Relaxed structures: Sr2SbBr

In Sr2SbBr, one Sb atom in 7 was replaced by Se, Sn or Te. All runs used one cell of 28 atoms, in which the atoms and the lattice relaxed.

Se substituting for Sb in Sr2SbBr (R-3m), 1 in 7, relaxed in r2SCAN (VASP):
{"group": "R-3", "cell": {"a": 12.581, "c": 22.151}, "sites": [["Br", "3b", 0, 0, 0.5], ["Br", "18f", 0.0443, 0.2293, 0.1655], ["Sb", "18f", 0.0501, 0.242, 0.6653], ["Se", "3a", 0, 0, 0], ["Sr", "6c", 0, 0, 0.2591], ["Sr", "18f", 0.0483, 0.2339, 0.9241], ["Sr", "18f", 0.049, 0.2395, 0.4105]]}

Se substituting for Sb in Sr2SbBr (R-3m), 1 in 7, relaxed in PBEsol (VASP):
{"group": "R-3", "cell": {"a": 12.418, "c": 21.745}, "sites": [["Br", "3b", 0, 0, 0.5], ["Br", "18f", 0.0444, 0.2306, 0.1659], ["Sb", "18f", 0.05, 0.2418, 0.6652], ["Se", "3a", 0, 0, 0], ["Sr", "6c", 0, 0, 0.2583], ["Sr", "18f", 0.0483, 0.2337, 0.9232], ["Sr", "18f", 0.049, 0.2396, 0.4117]]}

Sn substituting for Sb in Sr2SbBr (R-3m), 1 in 7, spin-polarized, relaxed in r2SCAN (VASP):
{"group": "R-3", "cell": {"a": 12.675, "c": 22.435}, "sites": [["Br", "3b", 0, 0, 0.5], ["Br", "18f", 0.05, 0.2448, 0.1676], ["Sb", "18f", 0.0492, 0.2385, 0.668], ["Sn", "3a", 0, 0, 0], ["Sr", "6c", 0, 0, 0.2564], ["Sr", "18f", 0.0454, 0.2386, 0.9229], ["Sr", "18f", 0.0482, 0.2375, 0.4082]]}

Sn substituting for Sb in Sr2SbBr (R-3m), 1 in 7, spin-polarized, relaxed in PBEsol (VASP):
{"group": "R-3", "cell": {"a": 12.5, "c": 22.033}, "sites": [["Br", "3b", 0, 0, 0.5], ["Br", "18f", 0.0502, 0.8055, 0.1675], ["Sb", "18f", 0.0496, 0.8109, 0.6682], ["Sn", "3a", 0, 0, 0], ["Sr", "6c", 0, 0, 0.255], ["Sr", "18f", 0.045, 0.807, 0.9218], ["Sr", "18f", 0.0485, 0.8109, 0.4092]]}

Te substituting for Sb in Sr2SbBr (R-3m), 1 in 7, relaxed in r2SCAN (VASP):
{"group": "R-3", "cell": {"a": 12.664, "c": 22.158}, "sites": [["Br", "3b", 0, 0, 0.5], ["Br", "18f", 0.0454, 0.2324, 0.1656], ["Sb", "18f", 0.0485, 0.2401, 0.6661], ["Sr", "6c", 0, 0, 0.2582], ["Sr", "18f", 0.0476, 0.2379, 0.4099], ["Sr", "18f", 0.0497, 0.244, 0.922], ["Te", "3a", 0, 0, 0]]}

Te substituting for Sb in Sr2SbBr (R-3m), 1 in 7, relaxed in PBEsol (VASP):
{"group": "R-3", "cell": {"a": 12.501, "c": 21.735}, "sites": [["Br", "3b", 0, 0, 0.5], ["Br", "18f", 0.0455, 0.8126, 0.1655], ["Sb", "18f", 0.0484, 0.8084, 0.6661], ["Sr", "6c", 0, 0, 0.2572], ["Sr", "18f", 0.0477, 0.8097, 0.4111], ["Sr", "18f", 0.0497, 0.8061, 0.9211], ["Te", "3a", 0, 0, 0]]}
